Relaxed crystal structures

ThS2I2 (C2/m), relaxed in r2SCAN+rVV10:
{"group": "C2/m", "cell": {"a": 7.728, "b": 13.322, "c": 7.685, "beta": 110.77}, "sites": [["Th", "4g", 0, 0.1427, 0], ["S", "4i", 0.123, 0, 0.2906], ["S", "4i", 0.2879, 0, 0.1266], ["I", "8j", 0.2414, 0.1906, 0.7438]]}

Ba2PI2 (C2/m), relaxed in r2SCAN+rVV10:
{"group": "I2/m", "cell": {"a": 13.521, "b": 4.536, "c": 13.546, "beta": 97.64}, "sites": [["P", "4i", 0.0281, 0, 0.9261], ["Ba", "4i", 0.6528, 0, 0.5738], ["Ba", "4i", 0.5844, 0, 0.2708], ["I", "4i", 0.829, 0, 0.3905], ["I", "4i", 0.6557, 0, 0.839]]}

Ba2AsI2 (C2/m), relaxed in r2SCAN+rVV10:
{"group": "I2/m", "cell": {"a": 13.598, "b": 4.647, "c": 13.591, "beta": 98.15}, "sites": [["As", "4i", 0.0303, 0, 0.9188], ["Ba", "4i", 0.654, 0, 0.5746], ["Ba", "4i", 0.5844, 0, 0.2635], ["I", "4i", 0.8273, 0, 0.3905], ["I", "4i", 0.6583, 0, 0.8398]]}

Sr2AsI2 (C2/m), relaxed in r2SCAN+rVV10:
{"group": "I2/m", "cell": {"a": 12.697, "b": 4.462, "c": 13.166, "beta": 98.83}, "sites": [["As", "4i", 0.0356, 0, 0.9178], ["Sr", "4i", 0.6532, 0, 0.5759], ["Sr", "4i", 0.5897, 0, 0.2697], ["I", "4i", 0.8398, 0, 0.3892], ["I", "4i", 0.6573, 0, 0.8401]]}

Ba2AsI2 (C2/m), relaxed in r2SCAN+rVV10:
{"group": "I2/m", "cell": {"a": 13.123, "b": 4.801, "c": 15.346, "beta": 112.23}, "sites": [["As", "4i", 0.015, 0, 0.9284], ["Ba", "4i", 0.6592, 0, 0.5757], ["Ba", "4i", 0.0857, 0, 0.7692], ["I", "4i", 0.7828, 0, 0.3906], ["I", "4i", 0.6233, 0, 0.8262]]}

Sr2PI2 (C2/m), relaxed in r2SCAN+rVV10:
{"group": "I2/m", "cell": {"a": 12.621, "b": 4.357, "c": 13.087, "beta": 98.27}, "sites": [["P", "4i", 0.0325, 0, 0.9244], ["Sr", "4i", 0.652, 0, 0.5748], ["Sr", "4i", 0.5894, 0, 0.2762], ["I", "4i", 0.8407, 0, 0.3891], ["I", "4i", 0.6549, 0, 0.8394]]}
